Relaxed point defects in Al2AsSb (R3m)

Each is one defect in a periodic cell, named by the atoms that it adds and removes. Nearby atoms may have rearranged, and its site needn't be the most stable one. Unless it was free, the lattice is the bulk crystal's, which may come from another functional.

One interstitial As atom (Al24As13Sb12, charge -2, atomic moments summing to 0.5 μB), loosely relaxed in r2SCAN+rVV10:
49
Lattice="-8.3581 2.4128 -6.8419 -2.0895 -8.4447 -6.8419 -10.4476 1.2064 6.8419" pbc="T T T"
As -10.458 -6.041 -11.193
Al -10.221 -3.659 -10.462
Sb -6.278 -3.619 -8.172
Sb -14.622 -3.596 -7.912
Sb -4.2 -7.177 -7.831
Sb -10.353 -3.659 -7.786
Sb -8.323 -0.044 -7.831
Al -16.727 -4.838 -6.948
Al -12.534 -4.801 -6.892
Al -10.439 -1.219 -6.858
Al -4.299 -4.746 -6.775
Al -6.259 -1.336 -6.788
Al -8.43 2.375 -6.798
Al -8.316 -4.801 -6.584
As -6.588 -3.827 -5.139
As -16.697 -4.719 -4.499
As -18.699 -1.24 -4.501
As -14.442 -1.1 -4.529
As -12.687 -4.817 -4.431
As -10.356 -1.241 -4.4
As -12.52 2.504 -4.401
As -3.879 -4.879 -4.314
As -6.166 -0.937 -4.323
As -8.826 -5.097 -4.073
Al -16.499 -2.287 -3.905
Al -14.721 -6.008 -3.67
Al -6.308 -5.866 -3.734
Al -8.227 -2.544 -3.741
Al -12.462 -2.405 -3.681
Al -4.147 -2.4 -3.727
Al -10.448 1.203 -3.667
Al -14.584 1.268 -3.684
Al -10.841 -6.257 -3.609
Al -6.191 1.407 -3.624
Sb -8.337 -2.421 -1.074
Sb -4.118 -2.376 -1.07
Sb -10.547 -6.087 -0.973
Sb -12.597 -2.418 -1.021
Sb -14.655 1.164 -1.024
Sb -10.44 1.212 -1.013
Sb -6.257 1.309 -0.946
Al -10.467 -3.618 -0.107
Al -6.203 -3.58 -0.119
Al -8.337 -0.01 -0.052
Al -12.524 0.008 -0.036
Al -4.184 0.018 -0.017
As -8.426 -0.133 2.409
As -12.509 0.018 2.422
Al -10.475 -1.298 3.171

One interstitial Sb atom (Al24As12Sb13, charge +1), loosely relaxed in r2SCAN+rVV10:
49
Lattice="-8.3581 2.4128 -6.8419 -2.0895 -8.4447 -6.8419 -10.4476 1.2064 6.8419" pbc="T T T"
As -10.388 -5.912 -11.223
Al -10.439 -3.48 -10.455
Sb -4.127 -7.216 -7.806
Sb -14.623 -3.686 -7.821
Sb -6.269 -3.604 -7.844
Sb -10.431 -3.547 -7.814
Sb -8.33 0.067 -7.809
Al -14.692 -1.279 -6.858
Al -20.82 -4.763 -6.822
Al -16.715 -4.835 -6.808
Al -12.487 -4.775 -6.805
Al -8.358 -4.778 -6.829
Al -4.226 -4.817 -6.805
Al -10.432 -1.159 -6.799
As -4.424 -5.144 -4.38
As -16.697 -4.837 -4.363
As -8.373 -4.793 -4.375
As -12.433 -4.666 -4.351
As -14.636 -1.246 -4.392
As -18.736 -1.147 -4.373
As -6.602 -1.091 -4.425
As -12.513 2.282 -4.414
As -10.522 -1.11 -4.346
Al -5.105 -2.817 -3.701
Al -16.708 -2.427 -3.657
Al -10.341 1.299 -3.659
Al -6.452 -6.25 -3.62
Al -10.414 -5.991 -3.632
Al -14.515 -5.78 -3.586
Al -8.542 -2.391 -3.63
Al -12.538 -2.312 -3.564
Al -14.527 1.119 -3.613
Al -6.262 1.286 -3.61
Sb -2.617 -2.649 -3.457
Sb -10.396 -5.989 -0.987
Sb -8.359 -2.373 -0.984
Sb -4.212 -2.388 -0.982
Sb -10.335 1.28 -1.023
Sb -6.244 1.261 -0.982
Sb -12.552 -2.369 -0.868
Sb -14.603 1.192 -0.937
Al -10.424 -3.589 0.025
Al -16.725 0.002 -0.012
Al -8.29 0.026 0.024
Al -12.428 0.097 -0.026
Al -4.163 0.06 -0.023
As -11.779 0.496 2.298
As -8.092 0.046 2.466
Al -10.092 -1.131 3.224

One interstitial Sb atom (Al24As12Sb13, charge +3), loosely relaxed in r2SCAN+rVV10:
49
Lattice="-8.3581 2.4128 -6.8419 -2.0895 -8.4447 -6.8419 -10.4476 1.2064 6.8419" pbc="T T T"
Sb -10.38 -6.091 -11.304
Al -10.309 -3.444 -10.678
As -12.406 -4.899 -9.182
Sb -4.121 -7.191 -7.892
Sb -14.618 -3.581 -7.887
Sb -10.339 -3.596 -7.946
Sb -6.267 -3.633 -7.921
Sb -8.361 -0.116 -7.944
Al -16.679 -4.927 -6.88
Al -8.284 -4.94 -6.93
Al -10.514 -1.162 -6.898
Al -12.544 -4.846 -6.615
As -16.621 -4.842 -4.454
As -8.343 -4.833 -4.493
As -4.154 -4.799 -4.45
As -10.446 -1.354 -4.467
As -6.224 -1.258 -4.471
As -18.67 -1.164 -4.516
As -14.59 -1.239 -4.45
As -12.554 2.376 -4.404
As -12.487 -4.878 -4.244
Al -6.281 -6.016 -3.787
Al -10.544 0.998 -3.769
Al -14.619 -6.082 -3.673
Al -10.337 -6.09 -3.7
Al -16.66 -2.438 -3.726
Al -12.539 -2.426 -3.67
Al -8.291 -2.438 -3.743
Al -4.144 -2.404 -3.734
Al -6.059 1.093 -3.685
Al -14.645 1.163 -3.738
Sb -10.334 -6.07 -1.073
Sb -8.342 -2.464 -1.105
Sb -4.157 -2.349 -1.089
Sb -6.147 1.126 -1.056
Sb -14.652 1.17 -1.103
Sb -12.481 -2.37 -1.033
Sb -10.406 1.096 -1.019
Al -10.422 -3.655 -0.106
Al -14.597 -3.579 -0.072
Al -8.211 -0.058 -0.063
Al -16.71 -0.035 -0.065
Al -6.195 -3.536 -0.043
Al -12.624 0.015 -0.012
Al -4.053 0.012 -0.004
As -12.5 -0.015 2.411
As -8.333 -0.013 2.375
Al -10.401 -1.21 3.093
Al -10.402 1.144 6.573

One interstitial Sb atom (Al24As12Sb13, charge -1), loosely relaxed in r2SCAN+rVV10:
49
Lattice="-8.3581 2.4128 -6.8419 -2.0895 -8.4447 -6.8419 -10.4476 1.2064 6.8419" pbc="T T T"
As -10.549 -6.01 -11.241
Al -10.262 -3.66 -10.445
Sb -6.265 -3.542 -7.978
Sb -8.376 0.029 -7.908
Sb -4.243 -7.171 -7.817
Sb -14.703 -3.703 -7.764
Sb -10.355 -3.693 -7.803
Al -12.524 -4.852 -6.899
Al -10.415 -1.234 -6.917
Al -16.807 -4.851 -6.786
Al -8.193 -4.856 -6.715
As -3.217 -4.34 -4.678
Sb -5.831 -4.525 -4.54
As -14.565 -1.275 -4.523
As -10.29 -1.254 -4.473
As -18.713 -1.186 -4.488
As -16.83 -4.784 -4.357
As -12.666 -4.778 -4.442
As -6.235 -1.058 -4.434
As -12.65 2.177 -4.442
As -8.806 -4.983 -4.32
Al -16.649 -2.351 -3.774
Al -12.406 -2.364 -3.794
Al -14.713 -5.898 -3.651
Al -8.132 -2.589 -3.717
Al -4.083 -2.216 -3.712
Al -14.718 1.062 -3.712
Al -10.469 1.132 -3.685
Al -6.355 1.293 -3.656
Al -10.791 -6.166 -3.634
Al -6.929 -6.501 -3.444
Sb -12.509 -2.348 -1.176
Sb -8.348 -2.429 -1.075
Sb -4.144 -2.443 -1.085
Sb -14.644 1.22 -1.054
Sb -10.529 -6.053 -0.992
Sb -10.455 1.189 -1.043
Sb -6.291 1.228 -0.994
Al -10.481 -3.595 -0.102
Al -6.258 -3.63 -0.131
Al -14.601 -3.506 -0.094
Al -16.73 0.048 -0.047
Al -12.552 0.026 -0.048
Al -8.368 -0.021 -0.05
Al -4.22 -0.039 -0.049
Al -0.086 0.011 -0.006
As -8.425 -0.085 2.402
As -12.487 0.204 2.403
Al -10.504 -1.211 3.123

One interstitial Sb atom (Al24As12Sb13, charge -3), relaxed in r2SCAN+rVV10:
49
Lattice="-8.3581 2.4128 -6.8419 -2.0895 -8.4447 -6.8419 -10.4476 1.2064 6.8419" pbc="T T T"
As -10.461 -5.938 -11.344
Sb -10.454 -3.597 -8.179
Sb -8.36 -0.036 -7.949
Sb -4.198 -7.149 -7.781
Sb -14.767 -3.681 -7.794
Sb -6.043 -3.823 -7.699
Al -10.489 -1.246 -7.062
Al -12.504 -4.806 -7.038
Al -8.402 -4.742 -6.966
Al -6.319 -1.339 -6.921
Al -16.84 -4.887 -6.815
As -12.553 -4.684 -4.554
As -10.461 -1.094 -4.601
As -8.574 -4.802 -4.489
As -6.524 -1.192 -4.455
As -16.822 -4.877 -4.369
As -14.652 -1.271 -4.387
As -18.539 -1.205 -4.365
As -12.603 2.342 -4.418
Al -2.143 -5.72 -4.239
As -4.705 -5.07 -4.15
Al -12.445 -2.312 -3.864
Al -10.582 -6.026 -3.755
Al -10.386 1.287 -3.798
Al -8.544 -2.401 -3.7
Al -14.599 1.114 -3.653
Al -6.398 1.207 -3.683
Al -6.708 -6.189 -3.591
Al -14.628 -5.754 -3.585
Al -4.866 -2.69 -3.46
Al -16.633 -2.49 -3.531
Sb -12.499 -2.381 -1.259
Sb -10.45 1.198 -1.167
Sb -10.509 -6.037 -1.08
Sb -8.486 -2.471 -1.033
Sb -14.646 1.137 -0.968
Sb -6.341 1.226 -1.039
Sb -4.324 -2.396 -0.914
Al -8.394 -0.032 -0.068
Al -6.402 -3.652 0.021
Al -12.492 -0.057 -0.047
Al -4.236 0.063 -0.034
Al -10.618 -3.668 0.052
Al -14.144 -3.67 0.414
As -11.621 0.741 2.185
Sb -13.028 -1.516 2.28
As -8.214 -0.009 2.389
Al -10.287 -1.207 3.112
Al -10.479 1.153 6.746

One interstitial Sb atom (Al24As12Sb13, charge +2, atomic moments summing to 0.5 μB), loosely relaxed in r2SCAN+rVV10:
49
Lattice="-8.3581 2.4128 -6.8419 -2.0895 -8.4447 -6.8419 -10.4476 1.2064 6.8419" pbc="T T T"
Sb -10.393 -6.052 -11.29
Al -10.365 -3.373 -10.681
As -12.369 -4.771 -9.339
Sb -4.17 -7.202 -7.9
Sb -14.587 -3.64 -7.875
Sb -10.362 -3.59 -7.931
Sb -6.31 -3.621 -7.941
Sb -8.354 -0.076 -7.923
Al -16.679 -4.953 -6.896
Al -8.306 -4.95 -6.93
Al -10.497 -1.152 -6.898
Al -12.505 -4.995 -6.722
As -16.619 -4.834 -4.461
As -8.325 -4.833 -4.487
As -4.165 -4.685 -4.538
As -10.437 -1.314 -4.466
As -6.247 -1.219 -4.465
As -18.687 -1.144 -4.522
As -14.585 -1.235 -4.448
As -12.527 2.385 -4.386
As -12.473 -4.864 -4.323
Al -6.215 -5.984 -3.768
Al -10.346 -6.069 -3.705
Al -14.588 -6.05 -3.69
Al -16.671 -2.424 -3.743
Al -12.519 -2.434 -3.708
Al -8.305 -2.436 -3.742
Al -4.157 -2.345 -3.731
Al -6.071 1.13 -3.661
Al -14.615 1.166 -3.7
Al -10.527 1.021 -3.632
Sb -10.338 -6.083 -1.073
Sb -8.319 -2.508 -1.101
Sb -12.499 -2.43 -1.074
Sb -4.179 -2.381 -1.081
Sb -14.601 1.115 -1.063
Sb -6.192 1.102 -1.028
Sb -10.41 1.001 -0.935
Al -10.424 -3.664 -0.116
Al -14.632 -3.566 -0.136
Al -16.711 -0.025 -0.061
Al -6.2 -3.61 -0.043
Al -12.575 -0.082 0.027
Al -8.244 -0.132 -0.025
Al -4.084 -0.017 0.008
As -12.495 0 2.448
As -8.305 -0.017 2.411
Al -10.389 -1.194 3.115
Al -10.426 1.186 6.584

One interstitial Sb atom (Al24As12Sb13, charge -2, atomic moments summing to 0.3 μB), relaxed in r2SCAN+rVV10:
49
Lattice="-8.3581 2.4128 -6.8419 -2.0895 -8.4447 -6.8419 -10.4476 1.2064 6.8419" pbc="T T T"
As -10.462 -5.889 -11.328
Al -10.538 -3.308 -10.756
Sb -10.471 -3.583 -8.045
Sb -8.374 0.036 -7.943
Sb -4.216 -7.103 -7.786
Sb -14.738 -3.673 -7.818
Sb -6.195 -3.694 -7.79
Al -12.535 -4.833 -6.992
Al -10.468 -1.2 -7.013
Al -8.412 -4.781 -6.932
Al -6.333 -1.243 -6.91
Al -16.801 -4.899 -6.838
Al -14.708 -1.252 -6.809
Al -4.023 -4.7 -6.6
As -10.474 -1.102 -4.559
As -8.55 -4.817 -4.471
As -12.545 -4.73 -4.525
As -6.523 -1.176 -4.455
As -16.802 -4.895 -4.392
As -14.648 -1.301 -4.377
As -18.618 -1.237 -4.417
As -12.596 2.306 -4.436
As -4.671 -5.114 -4.239
Al -12.45 -2.359 -3.819
Al -10.375 1.293 -3.794
Al -10.559 -6.055 -3.749
Al -8.533 -2.402 -3.721
Al -14.59 1.086 -3.663
Al -6.392 1.231 -3.692
Al -6.679 -6.236 -3.611
Al -14.62 -5.798 -3.592
Al -16.669 -2.5 -3.62
Al -4.889 -2.721 -3.47
Sb -12.484 -2.433 -1.19
Sb -10.421 1.202 -1.168
Sb -10.47 -6.041 -1.08
Sb -8.386 -2.43 -1.059
Sb -14.621 1.125 -0.983
Sb -6.319 1.228 -1.049
Sb -4.3 -2.408 -0.938
Al -12.571 -7.206 -0.085
Al -12.461 -0.053 -0.067
Al -8.37 -0.012 -0.059
Al -4.223 0.048 -0.051
Al -10.457 -3.641 -0.029
As -11.658 0.654 2.185
Sb -13.066 -1.604 2.264
As -8.199 -0.033 2.39
Al -10.267 -1.221 3.109

One interstitial Al atom (Al25As12Sb12, charge +3), loosely relaxed in r2SCAN+rVV10:
49
Lattice="-8.3581 2.4128 -6.8419 -2.0895 -8.4447 -6.8419 -10.4476 1.2064 6.8419" pbc="T T T"
As -10.482 -6.055 -11.249
Al -10.44 -3.649 -10.512
Sb -10.456 -3.67 -7.867
Sb -14.609 -3.611 -7.85
Sb -4.213 -7.081 -7.82
Sb -6.313 -3.629 -7.85
Sb -8.259 -0.109 -7.829
Al -16.717 -4.775 -6.839
Al -12.548 -4.821 -6.832
Al -8.383 -4.845 -6.816
Al -14.748 -1.269 -6.764
Al -10.433 -1.307 -6.819
As -4.188 -4.856 -4.351
As -16.753 -4.799 -4.394
As -12.526 -4.812 -4.384
As -8.376 -4.837 -4.382
As -18.806 -1.252 -4.397
As -10.45 -1.21 -4.379
As -6.299 -1.197 -4.35
As -12.534 2.409 -4.377
As -14.621 -1.2 -4.343
Al -10.453 -6.037 -3.667
Al -6.303 -6.036 -3.659
Al -14.642 -5.91 -3.709
Al -4.264 -2.462 -3.664
Al -16.703 -2.402 -3.659
Al -12.53 -2.406 -3.653
Al -8.378 -2.442 -3.658
Al -14.615 1.212 -3.651
Al -6.287 1.227 -3.668
Al -10.46 1.194 -3.644
Al -2.044 -1.158 -1.775
Sb -10.455 -6.039 -1.028
Sb -12.49 -2.409 -0.984
Sb -8.354 -2.401 -1.008
Sb -4.222 -2.445 -0.967
Sb -10.419 1.219 -0.982
Sb -6.304 1.215 -1.024
Sb -14.599 1.256 -0.983
Al -12.509 0.02 -0.059
Al -12.515 -7.228 -0.004
Al -10.416 -3.646 0
Al -8.354 -0.01 0.011
Al -4.244 0.056 0.024
Al -14.615 -3.405 0.082
Al -16.537 -0.07 0.08
As -12.546 -0.005 2.528
As -8.34 0 2.458
Al -10.353 -1.281 3.131

Sb in place of one Al atom (Al49As25Sb26, charge +2), relaxed in r2SCAN+rVV10:
100
Lattice="-10.4476 -6.0319 6.8419 0 12.0638 6.8419 -10.4476 6.0319 -6.8419" pbc="T T T"
As -10.445 6.031 -4.304
Al -12.594 4.792 -3.643
Al -8.295 4.791 -3.645
Al -10.445 8.516 -3.648
Sb -18.648 1.312 -1.061
Sb -2.245 1.324 -1.062
Sb -10.434 15.468 -1.06
Sb -14.622 1.212 -1.012
Sb -10.448 1.202 -1.01
Sb -6.275 1.217 -1.012
Sb -16.703 4.824 -1.015
Sb -12.527 4.829 -0.999
Sb -8.364 4.829 -1.001
Sb -4.186 4.829 -1.017
Sb -14.626 8.443 -1.012
Sb -10.446 8.432 -1.004
Sb -6.263 8.444 -1.01
Sb -12.53 12.045 -1.014
Sb -8.355 12.047 -1.015
Al -14.62 3.619 -0.012
Al -10.445 3.607 -0.014
Al -6.268 3.624 -0.013
Al -12.544 7.242 -0.013
Al -8.347 7.243 -0.013
Al -10.441 10.85 -0.011
As -12.533 0.01 2.435
As -8.357 0.013 2.435
As -14.618 3.624 2.438
As -10.446 3.624 2.437
As -6.274 3.629 2.437
As -16.705 7.237 2.436
As -12.531 7.236 2.438
As -8.357 7.238 2.438
As -4.181 7.243 2.438
As -10.441 10.846 2.438
As -14.616 10.851 2.437
As -6.265 10.853 2.439
As -16.701 0.005 2.454
As -4.189 0.006 2.456
As -18.792 3.631 2.458
As -2.098 3.634 2.46
As -12.537 14.461 2.461
As -8.35 14.459 2.462
Al -10.444 -1.188 3.15
Al -14.603 -1.203 3.171
Al -6.287 -1.202 3.172
Al -16.695 2.424 3.183
Al -12.529 2.422 3.172
Al -8.361 2.425 3.173
Al -4.197 2.427 3.181
Al -14.614 6.033 3.172
Al -10.444 6.033 3.17
Al -6.272 6.039 3.172
Al -18.791 6.052 3.174
Al -2.095 6.056 3.175
Al -16.701 9.646 3.154
Al -12.529 9.642 3.173
Al -8.352 9.645 3.172
Al -4.18 9.65 3.16
Al -10.444 13.246 3.185
Al -14.634 13.252 3.177
Al -6.249 13.254 3.177
Sb -10.443 -1.185 5.809
Sb -12.536 2.417 5.827
Sb -8.349 2.42 5.829
Sb -14.623 6.033 5.827
Sb -10.44 6.036 5.828
Sb -6.258 6.041 5.826
Sb -16.702 9.648 5.813
Sb -12.528 9.654 5.828
Sb -8.344 9.656 5.826
Sb -4.168 9.658 5.819
Al -14.616 1.217 6.826
Al -10.443 1.229 6.813
Al -6.271 1.212 6.825
Al -16.698 4.825 6.828
Al -12.529 4.832 6.808
Al -8.348 4.835 6.807
Al -4.188 4.822 6.827
Al -14.608 8.44 6.814
Al -10.434 8.449 6.803
Al -6.263 8.448 6.815
Al -12.534 12.058 6.823
Al -8.363 12.06 6.824
Al -12.52 -2.317 6.866
Al -8.369 -2.328 6.863
Al -18.718 8.404 6.868
Al -2.154 8.404 6.865
Al -16.66 12.021 6.858
Al -4.234 12.033 6.859
As -10.442 1.202 9.271
As -12.535 4.826 9.273
As -8.345 4.823 9.271
As -14.625 8.451 9.273
As -10.442 8.46 9.266
As -6.256 8.452 9.274
Al -10.439 3.624 9.933
Al -12.525 7.243 9.931
Al -8.356 7.242 9.927
Sb -10.449 6.02 13.581

Al in place of one As atom (Al51As24Sb25, charge -2), relaxed in r2SCAN+rVV10:
100
Lattice="-10.4476 -6.0319 6.8419 0 12.0638 6.8419 -10.4476 6.0319 -6.8419" pbc="T T T"
Al -10.455 6.024 -4.376
Al -12.554 4.829 -3.701
Al -8.352 4.834 -3.703
Al -10.447 8.441 -3.698
Sb -18.816 1.196 -1.054
Sb -2.086 1.197 -1.055
Sb -10.452 15.689 -1.061
Sb -14.638 1.21 -1.017
Sb -10.448 1.227 -1.008
Sb -6.257 1.206 -1.017
Sb -16.722 4.812 -1.014
Sb -12.575 4.805 -1.011
Sb -8.321 4.804 -1.01
Sb -4.172 4.812 -1.014
Sb -14.609 8.435 -1.008
Sb -6.284 8.435 -1.004
Sb -10.448 8.491 -1.007
Sb -12.531 12.077 -1.015
Sb -8.365 12.075 -1.016
Al -16.733 0.015 -0.009
Al -4.164 0.014 -0.007
Al -18.803 3.591 -0.009
Al -14.629 3.618 0.014
Al -6.264 3.616 0.01
Al -2.097 3.589 -0.005
Al -10.448 3.655 -0.037
Al -12.507 7.223 -0.035
Al -8.388 7.222 -0.036
Al -10.448 10.867 0.012
Al -12.517 14.488 -0.007
Al -8.386 14.485 -0.007
As -16.667 -0.005 2.445
As -12.522 -0.001 2.43
As -8.38 -0.002 2.427
As -4.237 -0.009 2.446
As -10.446 3.625 2.428
As -18.791 3.653 2.445
As -2.107 3.655 2.447
As -12.532 7.239 2.43
As -8.359 7.239 2.428
As -16.711 7.251 2.431
As -4.188 7.251 2.43
As -14.639 10.844 2.428
As -6.263 10.845 2.429
As -12.57 14.446 2.445
As -8.334 14.447 2.446
As -14.641 3.612 2.467
As -6.257 3.611 2.463
As -10.449 10.878 2.466
Al -14.613 -1.196 3.162
Al -10.452 -1.214 3.167
Al -6.293 -1.199 3.161
Al -16.734 2.402 3.177
Al -12.535 2.415 3.166
Al -8.36 2.414 3.167
Al -4.163 2.401 3.175
Al -18.79 6.033 3.16
Al -14.624 6.035 3.166
Al -10.444 6.036 3.168
Al -6.27 6.033 3.167
Al -2.11 6.033 3.16
Al -16.723 9.652 3.166
Al -12.538 9.654 3.167
Al -8.36 9.653 3.167
Al -4.181 9.651 3.166
Al -14.627 13.252 3.158
Al -10.45 13.299 3.175
Al -6.279 13.254 3.158
Sb -10.452 -1.239 5.824
Sb -12.537 2.403 5.826
Sb -8.356 2.399 5.826
Sb -14.634 6.036 5.826
Sb -10.45 6.03 5.824
Sb -6.265 6.031 5.826
Sb -16.743 9.663 5.824
Sb -12.548 9.658 5.826
Sb -8.357 9.653 5.826
Sb -4.161 9.663 5.824
Al -14.635 1.197 6.813
Al -10.449 1.175 6.801
Al -6.256 1.196 6.814
Al -16.729 4.822 6.812
Al -12.544 4.821 6.812
Al -8.358 4.818 6.809
Al -4.168 4.822 6.812
Al -10.454 8.448 6.809
Al -14.653 8.458 6.803
Al -6.251 8.455 6.8
Al -12.54 12.079 6.813
Al -8.357 12.074 6.81
Al -0.003 12.059 6.838
As -6.261 8.449 9.25
As -10.45 1.182 9.25
As -12.54 4.823 9.266
As -8.367 4.823 9.262
As -10.453 8.438 9.263
As -14.647 8.452 9.253
Al -10.453 3.586 9.993
Al -12.567 7.249 9.997
Al -8.342 7.247 9.997
